Relaxed structures from a DFT study of the Σ7 (321)[-111] symmetric tilt grain boundary in CsCl-type RuAl

They can include metastable forms and reference structures, such as a clean host or a free molecule. Learned potentials proposed many of the starting structures, and made any amorphous part.

One form of the boundary (30 Al and 30 Ru atoms), relaxed in r2SCAN:
60
Lattice="5.1668 0 0 1.7223 6.4441 0 0 0 24.3946" pbc="T T T"
Al 2.575 4.047 0.011
Ru 5.175 4.054 0.029
Ru 1.758 6.356 0.862
Al 4.34 6.356 0.861
Ru 1.786 2.219 1.701
Al 4.382 2.221 1.705
Ru 3.465 4.499 2.423
Al 6.043 4.513 2.415
Al 0.901 0.355 3.246
Ru 3.493 0.372 3.247
Al 2.71 2.701 4.104
Ru 5.282 2.687 4.122
Al 4.261 4.949 4.749
Ru 1.696 4.943 4.83
Ru 1.842 0.909 5.636
Al 4.397 0.895 5.568
Al 0.891 3.051 6.734
Ru 3.47 3.088 6.859
Ru 5.238 5.443 7.031
Al 2.688 5.486 6.976
Ru 1.743 1.049 8.249
Al 4.297 1.088 8.338
Ru 1.571 5.138 9.121
Al 4.123 5.138 9.231
Al 2.646 2.852 9.808
Ru 5.236 2.883 9.755
Ru 3.43 0.549 10.669
Al 0.836 0.553 10.681
Ru 3.374 4.67 11.507
Al 5.95 4.68 11.532
Ru 1.714 2.39 12.227
Al 4.314 2.398 12.208
Al 2.549 0.089 13.058
Ru 5.131 0.088 13.059
Al 2.507 4.223 13.902
Ru 5.103 4.225 13.898
Al 0.846 1.931 14.613
Ru 3.424 1.945 14.62
Ru 3.396 6.072 15.444
Al 5.988 6.089 15.443
Al 4.179 3.743 16.301
Ru 1.607 3.757 16.319
Al 2.628 1.495 16.946
Ru 5.193 1.501 17.027
Al 2.492 5.549 17.765
Ru 5.047 5.535 17.834
Al 5.999 3.393 18.931
Ru 3.419 3.356 19.057
Ru 1.652 1.001 19.229
Al 4.201 0.958 19.173
Ru 5.146 5.395 20.446
Al 2.592 5.356 20.535
Ru 5.318 1.306 21.319
Al 2.766 1.306 21.428
Ru 1.653 3.561 21.952
Al 4.243 3.592 22.005
Ru 3.459 5.895 22.866
Al 6.053 5.892 22.878
Al 0.939 1.764 23.73
Ru 3.515 1.774 23.704

One form of the boundary (30 Al and 30 Ru atoms), relaxed in r2SCAN:
60
Lattice="5.1668 0 0 1.7223 6.4441 0 0 0 24.5374" pbc="T T T"
Al 5.694 5.146 0.04
Ru 3.103 5.155 0.028
Ru 3.045 0.995 0.746
Al 0.466 1 0.777
Al 2.262 3.317 1.639
Ru 4.836 3.316 1.608
Al 3.98 5.599 2.447
Ru 6.56 5.594 2.422
Al 3.902 1.446 3.033
Ru 1.324 1.467 3.182
Al 5.743 3.807 4.034
Ru 3.193 3.734 4.104
Al 2.372 6.026 4.74
Ru 4.951 6.122 4.915
Al 1.997 1.96 5.432
Ru 4.572 1.754 5.512
Al 4.256 4.377 6.52
Ru 1.706 4.405 6.633
Ru 5.566 2.242 7.594
Al 2.974 2.211 7.736
Ru 5.594 6.315 8.031
Al 2.983 6.335 8.224
Ru 3.834 4.079 9.039
Al 1.254 4.099 9.193
Ru 2.047 1.727 9.923
Al 4.619 1.716 9.925
Al 4.725 5.91 10.599
Ru 2.124 5.911 10.658
Al 2.925 3.589 11.471
Ru 5.497 3.597 11.491
Al 1.195 1.298 12.309
Ru 3.786 1.29 12.297
Ru 3.844 5.449 13.015
Al 6.423 5.444 13.046
Ru 2.053 3.128 13.876
Al 4.627 3.127 13.908
Ru 0.329 0.85 14.69
Al 2.909 0.846 14.716
Al 2.987 4.998 15.302
Ru 5.565 4.977 15.451
Al 1.146 2.637 16.302
Ru 3.696 2.71 16.373
Al 4.518 0.418 17.009
Ru 1.939 0.322 17.184
Al 4.892 4.484 17.701
Ru 2.317 4.69 17.781
Al 2.633 2.067 18.788
Ru 5.183 2.039 18.901
Ru 1.323 4.202 19.863
Al 3.915 4.233 20.005
Ru 1.295 0.129 20.299
Al 3.906 0.109 20.493
Ru 3.055 2.365 21.308
Al 5.635 2.345 21.462
Al 2.27 4.728 22.194
Ru 4.842 4.717 22.191
Al 2.164 0.534 22.867
Ru 4.765 0.533 22.926
Al 3.964 2.855 23.74
Ru 1.392 2.847 23.759

One form of the boundary (96 Al and 96 Ru atoms), relaxed in r2SCAN:
192
Lattice="12.0558 6.4441 0 -3.4445 6.4441 0 0 0 26.0663" pbc="T T T"
Ru -2.644 6.339 0.733
Al -0.074 6.317 0.706
Ru 2.52 6.325 0.714
Al 5.1 6.326 0.721
Ru 7.687 6.33 0.704
Al 10.271 6.319 0.706
Al -0.081 2.177 1.525
Ru 2.495 2.174 1.533
Al 1.638 8.621 1.496
Ru 4.224 8.619 1.509
Al 6.797 8.61 1.513
Ru 9.376 8.607 1.473
Ru -0.905 4.489 2.336
Al 1.671 4.491 2.34
Ru 4.247 4.486 2.326
Al 6.852 4.512 2.321
Ru 5.982 10.937 2.323
Al 8.576 10.935 2.344
Ru 0.825 6.812 3.109
Ru 5.982 6.778 3.144
Al 8.574 6.791 3.144
Ru 11.151 6.77 3.141
Al -1.756 6.78 3.186
Al 3.416 6.786 3.152
Al 10.19 9.028 3.728
Al 3.347 2.633 3.879
Ru 2.515 9.093 3.865
Al 5.087 9.081 3.853
Ru 7.664 9.075 3.898
Ru 0.711 2.63 3.987
Al 0.023 5.043 4.654
Ru 2.553 4.957 4.743
Al 5.128 4.951 4.715
Ru 7.73 4.963 4.714
Al 6.858 11.415 4.717
Ru -2.532 4.846 4.799
Al 0.092 0.676 5.518
Al 1.794 7.276 5.491
Al 6.92 7.249 5.563
Ru 4.36 7.289 5.627
Ru -0.78 7.243 5.68
Ru 9.561 7.373 5.689
Al -1.077 3.051 6.139
Al 3.251 9.551 6.144
Al 1.617 3.077 6.181
Al 8.308 9.517 6.196
Ru 4.178 3.063 6.275
Ru 5.833 9.559 6.268
Ru 6.069 5.441 7.147
Al 3.507 5.458 7.062
Al 8.624 5.497 7.051
Al -1.695 5.51 7.165
Ru 0.969 5.5 7.194
Ru 7.776 11.892 7.156
Ru 0.039 3.395 8.306
Ru 9.536 9.809 8.293
Ru 2.592 3.424 8.402
Al 5.254 3.422 8.422
Ru 4.355 9.797 8.36
Al 6.957 9.87 8.432
Ru 7.759 7.449 8.527
Ru 2.618 7.452 8.601
Ru 0.905 1.033 8.672
Al 5.204 7.419 8.741
Al 10.358 7.416 8.653
Al 0.048 7.474 8.716
Ru 0.991 5.241 9.734
Al 8.724 5.25 9.836
Ru 6.178 5.263 9.775
Ru 7.906 11.716 9.78
Al -1.599 5.185 9.868
Al 3.579 5.247 9.855
Ru -0.838 2.805 10.576
Ru 4.322 2.849 10.578
Ru 6.037 9.305 10.585
Al 8.609 9.311 10.601
Al 1.726 2.834 10.678
Al 3.438 9.306 10.662
Ru -0.725 7.014 11.292
Ru 4.432 7.04 11.316
Al 1.864 7.06 11.343
Al 7.027 7.057 11.324
Ru 9.61 7.063 11.282
Al 0.151 0.578 11.38
Ru -2.505 4.695 12.168
Al 0.072 4.708 12.153
Ru 2.651 4.736 12.154
Al 5.236 4.713 12.159
Ru 7.83 4.738 12.167
Al 6.957 11.17 12.161
Ru 0.909 2.417 12.987
Al 3.496 2.417 12.984
Al 10.379 8.84 13.019
Ru 2.641 8.857 12.982
Al 5.226 8.87 12.99
Ru 7.805 8.862 12.964
Al -1.66 6.569 13.739
Ru 0.925 6.559 13.737
Ru 6.091 6.564 13.747
Al 8.686 6.571 13.739
Ru 11.255 6.549 13.766
Al 3.511 6.562 13.755
Ru -0.765 4.281 14.506
Al 1.815 4.279 14.546
Ru 4.387 4.269 14.542
Al 6.973 4.267 14.529
Ru 6.116 10.714 14.566
Al 8.693 10.711 14.558
Al 0.035 1.953 15.377
Ru 2.629 1.951 15.356
Al 1.759 8.376 15.354
Ru 4.364 8.403 15.359
Al 6.94 8.397 15.373
Ru 9.516 8.399 15.369
Ru 7.786 6.076 16.142
Ru -2.54 6.118 16.174
Al 0.037 6.097 16.177
Ru 2.629 6.11 16.177
Al 5.195 6.102 16.185
Al 10.368 6.108 16.219
Al -1.578 3.86 16.761
Ru 0.947 3.813 16.931
Al 3.524 3.807 16.886
Ru 6.096 3.795 16.898
Al 5.264 10.255 16.913
Ru 7.9 10.258 17.02
Al 8.589 7.845 17.687
Ru 0.882 7.925 17.747
Al 3.484 7.937 17.748
Al 1.753 1.473 17.75
Ru 6.058 7.931 17.776
Ru 11.144 8.042 17.832
Al 6.817 5.612 18.524
Al 1.691 5.639 18.597
Al 8.519 12.212 18.551
Ru -0.949 5.515 18.723
Ru 4.251 5.599 18.66
Ru 9.391 5.645 18.713
Al 5.36 3.337 19.177
Al 0.303 3.371 19.229
Al 6.994 9.811 19.214
Al 9.689 9.837 19.172
Ru 2.778 3.33 19.301
Ru 4.433 9.825 19.308
Al -0.013 7.391 20.084
Al 5.104 7.431 20.095
Ru 0.835 0.996 20.19
Ru 2.543 7.447 20.181
Ru 7.643 7.388 20.227
Al 10.307 7.378 20.198
Ru -0.925 3.079 21.326
Ru 8.573 9.493 21.339
Ru 4.256 3.091 21.393
Ru 6.019 9.464 21.435
Al 1.654 3.018 21.465
Al 3.357 9.466 21.455
Ru 0.853 5.439 21.56
Ru 5.993 5.436 21.634
Al 8.563 5.414 21.749
Al -1.747 5.472 21.686
Ru 7.706 11.855 21.705
Al 3.407 5.469 21.774
Ru 0.705 1.172 22.813
Ru 2.434 7.625 22.808
Ru 7.62 7.647 22.767
Al -0.113 7.638 22.869
Al 5.032 7.642 22.888
Al 10.211 7.703 22.901
Al 0.002 3.577 23.634
Ru 2.574 3.583 23.618
Ru 4.29 10.039 23.611
Ru 9.449 10.083 23.61
Al 5.173 3.583 23.696
Al 6.886 10.055 23.711
Ru -0.998 5.825 24.315
Ru 4.18 5.848 24.349
Ru 9.336 5.874 24.325
Al 1.584 5.831 24.357
Al 6.747 5.828 24.376
Al 8.461 12.31 24.413
Al 1.654 1.718 25.195
Ru 0.781 8.151 25.2
Al 3.376 8.175 25.193
Ru 5.961 8.152 25.187
Al 8.539 8.18 25.186
Ru 11.116 8.193 25.201
Ru 0.806 4.026 25.997
Al 3.386 4.018 26.023
Ru 5.97 4.031 26.016
Al 5.115 10.471 26.017
Ru 7.702 10.471 26.02
Al -1.768 4.048 26.052

One form of the boundary (30 Al and 30 Ru atoms), relaxed in r2SCAN:
60
Lattice="5.1668 0 0 1.7223 6.4441 0 0 0 24.5373" pbc="T T T"
Ru 3.974 0.093 0.827
Al 1.4 0.094 0.858
Ru 5.698 2.371 1.641
Al 3.119 2.375 1.666
Al 4.763 4.667 2.253
Ru 2.184 4.688 2.401
Ru 2.331 0.511 3.324
Al 4.881 0.584 3.253
Al 1.509 2.804 3.959
Ru 4.088 2.899 4.134
Ru 5.432 4.975 4.732
Al 2.858 5.181 4.651
Al 3.395 1.155 5.739
Ru 0.845 1.184 5.852
Ru 6.427 5.465 6.814
Al 3.835 5.434 6.955
Ru 4.733 3.094 7.249
Al 2.122 3.114 7.443
Ru 2.973 0.858 8.258
Al 0.393 0.878 8.413
Al 5.48 4.939 9.144
Ru 2.908 4.95 9.142
Al 3.864 2.689 9.818
Ru 1.263 2.69 9.877
Al 2.065 0.368 10.69
Ru 4.637 0.376 10.71
Al 2.057 4.522 11.528
Ru 4.648 4.513 11.516
Ru 2.983 2.228 12.234
Al 5.562 2.223 12.265
Al 5.489 6.35 13.127
Ru 2.915 6.352 13.095
Ru 1.191 4.073 13.909
Al 3.77 4.069 13.935
Al 2.126 1.777 14.521
Ru 4.705 1.756 14.67
Al 2.008 5.86 15.522
Ru 4.558 5.933 15.592
Al 5.38 3.641 16.228
Ru 2.801 3.545 16.403
Al 4.031 1.263 16.92
Ru 1.457 1.469 17
Al 3.494 5.289 18.008
Ru 6.044 5.26 18.121
Ru 0.462 0.979 19.082
Al 3.054 1.01 19.224
Ru 2.156 3.35 19.518
Al 4.767 3.33 19.712
Ru 3.916 5.586 20.527
Al 6.496 5.566 20.681
Al 1.409 1.505 21.413
Ru 3.981 1.494 21.41
Al 3.025 3.755 22.086
Ru 5.626 3.754 22.145
Ru 2.252 6.068 22.978
Al 4.824 6.076 22.959
Ru 2.241 1.931 23.784
Al 4.832 1.922 23.797
Al 1.327 4.221 24.534
Ru 3.906 4.216 24.503

One form of the boundary (62 Al and 62 Ru atoms), relaxed in r2SCAN:
124
Lattice="5.1668 0 0 -1.7223 12.8882 0 0 0 25.3534" pbc="T T T"
Ru 0.185 0.049 0.636
Al 2.765 0.037 0.638
Al -0.695 6.478 0.606
Ru 1.895 6.489 0.607
Ru 1.852 2.323 1.322
Al 4.425 2.339 1.301
Al 1.088 8.813 1.497
Ru 3.651 8.797 1.493
Ru 3.602 4.648 2.121
Al 1.019 4.662 2.124
Ru 0.175 11.06 2.3
Al 2.771 11.065 2.33
Ru 3.64 0.48 3.002
Ru 0.218 7.005 3.017
Al 2.799 6.997 3.029
Al 1.063 0.449 3.065
Ru 0.137 2.783 3.645
Al 2.705 2.758 3.606
Al -0.648 9.223 3.983
Ru 1.929 9.22 4.035
Al -0.642 5.222 4.416
Ru 1.95 5.165 4.518
Al 1.01 11.51 4.599
Ru 3.593 11.47 4.74
Al 4.581 0.931 5.346
Ru 2.008 0.96 5.474
Al 1.016 7.411 5.516
Ru 3.627 7.449 5.638
Al 1.183 3.271 5.768
Ru 3.752 3.302 5.841
Al 2.651 9.661 6.741
Ru -0.04 5.426 6.9
Al 2.522 5.497 6.959
Ru 0.047 9.576 7.035
Al -0.93 12.04 7.013
Ru 1.62 12.06 6.951
Ru 2.974 3.017 7.994
Al 0.389 3.197 8.083
Ru 3.368 7.434 8.296
Al 0.74 7.361 8.434
Ru 1.655 0.962 8.534
Al 4.257 0.816 8.637
Al 0.692 11.419 9.232
Ru 3.292 11.362 9.209
Ru 1.576 5.039 9.316
Al 4.119 5.077 9.368
Al -0.868 9.153 9.95
Ru 1.706 9.153 9.887
Ru -0.274 2.702 10.267
Al 2.308 2.717 10.392
Ru -0.139 6.879 10.848
Al 0.673 0.367 10.901
Ru 3.251 0.373 10.926
Al 2.442 6.865 10.861
Ru -0.132 10.987 11.612
Al 2.456 10.99 11.627
Al 0.68 4.578 11.753
Ru 3.27 4.58 11.776
Al 0.741 8.708 12.383
Ru 3.303 8.705 12.393
Ru 1.47 2.231 12.619
Al 4.053 2.239 12.602
Ru 1.549 6.399 13.283
Al 4.14 6.411 13.283
Ru 3.259 12.839 13.313
Al 0.679 12.851 13.315
Al -0.981 10.549 13.978
Ru 1.593 10.565 13.998
Ru -0.206 4.092 14.169
Al 2.356 4.075 14.173
Ru -0.158 8.24 14.797
Al 2.426 8.226 14.801
Al 0.673 1.823 15.006
Ru 3.269 1.828 14.976
Al 0.646 5.891 15.706
Ru 3.227 5.883 15.694
Ru -0.195 12.408 15.679
Al 2.382 12.44 15.742
Al 0.74 10.13 16.283
Ru 3.308 10.105 16.322
Ru 1.515 3.668 16.712
Al 4.092 3.666 16.66
Al 4.086 7.666 17.092
Ru 1.495 7.724 17.195
Al 2.434 1.379 17.276
Ru -0.148 1.418 17.417
Al -1.137 11.957 18.023
Al 2.429 5.478 18.192
Ru 1.436 11.928 18.15
Ru -0.183 5.439 18.315
Al 2.261 9.617 18.445
Ru -0.308 9.586 18.518
Al 0.794 3.227 19.417
Ru 1.825 0.828 19.627
Al 0.922 7.392 19.636
Ru 3.484 7.462 19.576
Al 4.374 0.848 19.689
Ru 3.398 3.312 19.711
Ru 0.471 9.871 20.671
Al 3.055 9.691 20.759
Ru 0.076 5.454 20.972
Al 2.705 5.527 21.111
Ru 1.789 11.926 21.21
Al -0.812 12.073 21.313
Ru 0.153 1.526 21.885
Al 2.752 1.469 21.909
Al -0.674 7.811 22.045
Ru 1.869 7.849 21.992
Ru 1.739 3.735 22.564
Al 4.313 3.735 22.627
Ru 3.719 10.186 22.944
Al 1.137 10.171 23.069
Al 1.002 6.023 23.538
Ru 3.584 6.01 23.524
Ru 0.194 12.515 23.603
Al 2.772 12.521 23.578
Al 0.988 1.898 24.303
Ru 3.576 1.901 24.288
Al 2.765 8.31 24.43
Ru 0.175 8.308 24.453
Ru 0.142 4.184 25.07
Al 2.703 4.18 25.06
Al -0.609 10.649 25.279
Ru 1.974 10.657 25.296

One form of the boundary (58 Al and 58 Ru atoms), relaxed in r2SCAN:
116
Lattice="5.1668 0 0 -1.7223 12.8882 0 0 0 23.7192" pbc="T T T"
Ru 0.774 11.498 0.079
Al 3.366 11.486 0.101
Al 1.55 0.906 0.701
Ru 4.15 0.902 0.725
Ru 0.736 7.317 0.764
Al 3.311 7.313 0.761
Ru 0.719 3.199 1.503
Al 3.3 3.202 1.526
Al -0.131 9.619 1.614
Ru 2.44 9.616 1.603
Al -0.109 5.508 2.349
Ru 2.47 5.503 2.352
Ru -0.949 11.942 2.422
Al 1.649 11.923 2.463
Al -0.167 1.323 3.084
Ru 2.43 1.316 3.091
Ru -0.952 7.791 3.198
Al 1.637 7.807 3.218
Al 1.605 3.64 3.856
Ru 4.201 3.658 3.888
Al 3.27 10.068 3.9
Ru 0.687 10.066 4.035
Ru 0.87 5.995 4.818
Al 3.446 6.046 4.77
Al -0.083 12.372 4.833
Ru 2.519 12.355 4.895
Al 3.255 1.761 5.343
Ru 0.704 1.773 5.432
Al -0.024 8.173 5.646
Ru 2.576 8.287 5.834
Al -0.05 4.228 6.146
Ru 2.567 4.24 6.222
Al 1.335 10.597 6.3
Ru -1.254 10.366 6.376
Al 1.819 2.325 7.506
Ru 4.368 2.313 7.496
Ru 4.191 6.373 7.487
Al 1.592 6.468 7.467
Al -1.623 12.806 7.495
Ru 0.961 12.864 7.545
Ru -0.607 10.648 8.616
Al 0.139 4.246 8.815
Ru 2.734 4.273 8.751
Al 1.973 10.632 8.777
Ru 2.811 8.254 9.082
Al 0.187 8.301 9.31
Ru 0.845 1.835 9.597
Al 3.402 1.839 9.675
Ru 1.056 6.07 10.125
Al 3.646 6.086 10.231
Al 0.231 12.464 10.213
Ru 2.805 12.469 10.176
Ru 0.997 10.126 10.986
Al 3.575 10.101 10.978
Al 1.822 3.719 11.11
Ru 4.419 3.726 11.099
Al 1.903 7.862 11.745
Ru -0.689 7.861 11.769
Ru 2.671 1.39 11.939
Al 0.079 1.402 11.961
Al 0.133 5.575 12.621
Ru 2.708 5.571 12.624
Ru -0.706 11.987 12.585
Al 1.894 11.982 12.561
Al 0.144 9.686 13.385
Ru 2.726 9.69 13.362
Ru 1.004 3.272 13.463
Al 3.575 3.269 13.474
Ru 0.975 7.385 14.212
Al 3.554 7.38 14.209
Ru 4.394 0.946 14.282
Al 1.796 0.966 14.322
Al 3.612 11.565 14.944
Ru 1.015 11.572 14.95
Al 1.808 5.081 15.078
Ru 4.396 5.097 15.057
Ru -0.756 9.23 15.747
Al 1.839 9.248 15.715
Al 0.175 2.82 15.759
Ru 2.758 2.822 15.894
Al -0.001 6.842 16.63
Al 3.528 0.516 16.693
Ru 2.575 6.894 16.678
Ru 0.926 0.533 16.754
Al 0.19 11.128 17.203
Ru 2.741 11.115 17.292
Al 3.468 4.715 17.505
Ru 0.869 4.601 17.694
Al 3.494 8.66 18.005
Ru 0.878 8.649 18.082
Al 2.11 2.291 18.16
Ru 4.698 2.522 18.236
Al 1.852 6.42 19.327
Ru -0.746 6.516 19.347
Ru 2.483 0.024 19.405
Al 5.068 0.082 19.355
Ru -0.923 10.575 19.356
Al 1.626 10.563 19.366
Ru 4.052 2.24 20.475
Al 1.472 2.256 20.636
Ru 0.711 8.615 20.611
Al 3.306 8.642 20.675
Ru 0.633 4.634 20.941
Al 3.257 4.587 21.169
Al 0.043 11.049 21.535
Ru 2.6 11.054 21.457
Ru 0.639 0.42 22.035
Ru 2.389 6.818 21.985
Al 3.214 0.424 22.072
Al -0.202 6.802 22.09
Al -0.131 2.787 22.838
Ru 2.447 2.762 22.845
Ru -0.975 9.162 22.959
Al 1.622 9.169 22.97
Al 1.541 5.027 23.604
Ru 4.133 5.027 23.629

The boundary's supercell (90 Al and 90 Ru atoms), relaxed in r2SCAN:
180
Lattice="8.6113 -6.4441 0 6.889 6.4441 0 0 0 24.3946" pbc="T T T"
Ru 3.461 -2.403 0.031
Al 6.027 -2.413 0.007
Ru 8.627 -2.403 0.031
Al 11.194 -2.413 0.007
Ru 5.183 4.041 0.03
Al 7.75 4.031 0.007
Al 2.628 -0.101 0.859
Ru 5.214 -0.102 0.862
Al 7.795 -0.101 0.86
Ru 10.381 -0.102 0.862
Al 12.962 -0.101 0.859
Ru 6.936 6.342 0.862
Al 7.832 -4.236 1.705
Ru 10.404 -4.24 1.701
Al 4.388 2.208 1.704
Ru 6.959 2.205 1.701
Al 9.555 2.208 1.705
Ru 12.126 2.205 1.701
Ru 6.916 -1.957 2.419
Ru 12.083 -1.957 2.419
Al 4.327 -1.946 2.415
Al 9.494 -1.946 2.415
Al 6.049 4.499 2.415
Ru 8.638 4.487 2.419
Al 0.908 0.343 3.249
Al 6.075 0.343 3.249
Al 11.241 0.343 3.249
Ru 3.499 0.359 3.243
Ru 8.665 0.359 3.244
Ru 13.832 0.358 3.244
Al 6.157 -3.755 4.103
Ru 8.726 -3.769 4.117
Al 11.324 -3.755 4.103
Ru 5.282 2.675 4.117
Al 7.88 2.689 4.103
Ru 10.448 2.675 4.117
Al 2.546 -1.506 4.747
Al 7.713 -1.507 4.747
Al 12.88 -1.507 4.747
Ru 5.148 -1.513 4.828
Ru 10.315 -1.514 4.828
Ru 6.87 4.93 4.828
Al 7.856 -5.565 5.567
Ru 1.858 0.89 5.635
Al 4.411 0.879 5.568
Ru 7.024 0.89 5.635
Al 9.578 0.879 5.568
Ru 12.191 0.89 5.635
Al 9.511 -3.402 6.701
Al 6.066 3.042 6.702
Al 11.233 3.043 6.7
Ru 6.924 -3.363 6.843
Ru 3.479 3.081 6.845
Ru 8.646 3.081 6.844
Ru 3.519 -1.016 7.037
Al 6.134 -0.968 6.978
Ru 8.685 -1.016 7.037
Al 11.301 -0.968 6.978
Ru 13.852 -1.016 7.037
Al 7.857 5.477 6.978
Al 7.725 -5.346 8.335
Ru 1.729 1.052 8.251
Al 4.281 1.098 8.336
Ru 6.895 1.052 8.251
Al 9.447 1.098 8.336
Ru 12.062 1.052 8.251
Ru 5.006 -1.282 9.128
Ru 10.172 -1.282 9.129
Ru 6.728 5.162 9.128
Al 2.391 -1.289 9.235
Al 7.558 -1.289 9.236
Al 12.724 -1.289 9.235
Ru 8.669 -3.545 9.75
Al 6.077 -3.577 9.803
Al 11.244 -3.577 9.803
Ru 5.224 2.899 9.75
Al 7.799 2.867 9.803
Ru 10.391 2.899 9.75
Al 0.828 0.571 10.684
Ru 3.421 0.564 10.669
Al 5.994 0.572 10.684
Ru 8.588 0.564 10.669
Al 11.161 0.572 10.684
Ru 13.754 0.564 10.669
Al 4.217 -1.753 11.533
Ru 6.808 -1.76 11.508
Al 9.384 -1.753 11.533
Ru 11.975 -1.76 11.508
Al 5.939 4.69 11.533
Ru 8.53 4.684 11.508
Al 7.751 -4.031 12.204
Ru 10.317 -4.041 12.227
Al 4.306 2.413 12.204
Ru 6.873 2.403 12.228
Al 9.473 2.413 12.204
Ru 12.04 2.403 12.228
Ru 8.564 -6.342 13.059
Al 2.539 0.101 13.057
Ru 5.12 0.102 13.059
Al 7.706 0.101 13.057
Ru 10.287 0.102 13.059
Al 12.872 0.101 13.056
Ru 3.374 -2.205 13.898
Al 5.946 -2.208 13.902
Ru 8.541 -2.205 13.898
Al 11.112 -2.208 13.902
Ru 5.096 4.24 13.898
Al 7.668 4.236 13.902
Ru 6.862 -4.487 14.616
Al 9.451 -4.499 14.612
Al 6.006 1.946 14.612
Al 11.173 1.946 14.612
Ru 3.417 1.957 14.616
Ru 8.584 1.957 14.616
Ru 1.668 -0.358 15.441
Ru 6.835 -0.359 15.441
Ru 12.002 -0.359 15.441
Al 4.259 -0.343 15.446
Al 9.426 -0.343 15.446
Al 14.592 -0.343 15.446
Ru 5.052 -2.675 16.314
Al 7.621 -2.689 16.3
Ru 10.218 -2.675 16.314
Al 4.176 3.755 16.3
Ru 6.774 3.769 16.314
Al 9.343 3.755 16.3
Al 2.621 1.507 16.944
Al 7.787 1.507 16.944
Al 12.954 1.506 16.944
Ru 8.63 -4.93 17.025
Ru 5.186 1.514 17.025
Ru 10.352 1.513 17.025
Ru 3.309 -0.89 17.832
Al 5.922 -0.879 17.765
Ru 8.476 -0.89 17.832
Al 11.089 -0.879 17.765
Ru 13.642 -0.89 17.832
Al 7.644 5.565 17.765
Al 4.267 -3.043 18.898
Al 9.434 -3.042 18.9
Al 5.99 3.402 18.898
Ru 6.854 -3.081 19.041
Ru 12.021 -3.081 19.042
Ru 8.576 3.363 19.04
Al 7.644 -5.477 19.175
Ru 1.649 1.016 19.234
Al 4.199 0.968 19.175
Ru 6.815 1.016 19.235
Al 9.366 0.968 19.175
Ru 11.982 1.016 19.234
Ru 3.438 -1.052 20.448
Ru 8.605 -1.052 20.448
Ru 13.771 -1.052 20.448
Al 6.053 -1.098 20.533
Al 11.219 -1.098 20.533
Al 7.775 5.346 20.533
Ru 8.773 -5.162 21.325
Ru 5.328 1.282 21.326
Ru 10.495 1.282 21.326
Al 2.776 1.289 21.433
Al 7.942 1.289 21.433
Al 13.109 1.289 21.433
Ru 5.109 -2.899 21.947
Ru 10.277 -2.899 21.948
Ru 6.832 3.545 21.947
Al 7.701 -2.867 22
Al 4.256 3.577 22
Al 9.423 3.577 22.001
Ru 1.746 -0.564 22.866
Al 4.339 -0.572 22.882
Ru 6.912 -0.564 22.867
Al 9.506 -0.572 22.882
Ru 12.079 -0.564 22.866
Al 14.673 -0.571 22.881
Ru 6.97 -4.684 23.705
Al 9.561 -4.69 23.73
Ru 3.526 1.76 23.705
Al 6.117 1.753 23.731
Ru 8.692 1.76 23.705
Al 11.284 1.753 23.731

The cleaved cell (30 Al and 30 Ru atoms, net moment 3.4 μB), relaxed in r2SCAN:
60
Lattice="5.1668 0 0 1.7223 6.4441 0 0 0 37.3946" pbc="T T F"
Al 4.177 0.798 7.1
Ru 1.609 0.774 7.182
Ru 1.813 5.03 7.826
Al 4.412 4.935 7.882
Ru 5.348 2.639 8.47
Al 2.738 2.721 8.597
Ru 3.47 0.377 9.439
Al 0.888 0.341 9.521
Ru 3.515 4.504 10.227
Al 6.089 4.51 10.219
Al 4.414 2.226 10.945
Ru 1.818 2.227 10.976
Al 4.345 6.347 11.824
Ru 1.757 6.353 11.816
Al 2.597 4.057 12.648
Ru 5.193 4.051 12.618
Al 0.943 1.769 13.333
Ru 3.519 1.775 13.351
Ru 3.461 5.895 14.205
Al 6.057 5.884 14.189
Al 4.257 3.589 15.04
Ru 1.664 3.555 15.11
Al 2.785 1.304 15.631
Ru 5.335 1.303 15.751
Al 2.601 5.342 16.531
Ru 5.157 5.385 16.625
Ru 1.659 0.991 17.829
Al 4.207 0.953 17.89
Ru 3.422 3.351 18.022
Al 6.005 3.383 18.156
Ru 5.054 5.533 19.234
Al 2.5 5.55 19.304
Ru 5.2 1.496 20.032
Al 2.631 1.492 20.11
Ru 1.623 3.756 20.747
Al 4.192 3.738 20.77
Ru 3.415 6.067 21.626
Al 6.009 6.089 21.631
Al 0.843 1.924 22.444
Ru 3.424 1.938 22.431
Al 2.525 4.224 23.174
Ru 5.12 4.232 23.17
Al 2.563 0.087 24.019
Ru 5.142 0.087 24.032
Ru 1.705 2.383 24.82
Al 4.295 2.396 24.808
Ru 3.394 4.681 25.571
Al 5.98 4.68 25.568
Al 0.877 0.551 26.441
Ru 3.449 0.552 26.414
Al 2.579 2.842 27.206
Ru 5.167 2.837 27.193
Al 4.25 5.119 27.876
Ru 1.668 5.153 27.957
Al 4.376 1.047 28.797
Ru 1.82 0.968 28.925
Al 0.906 3.263 29.534
Ru 3.472 3.362 29.584
Ru 4.986 5.546 30.219
Al 2.385 5.573 30.294
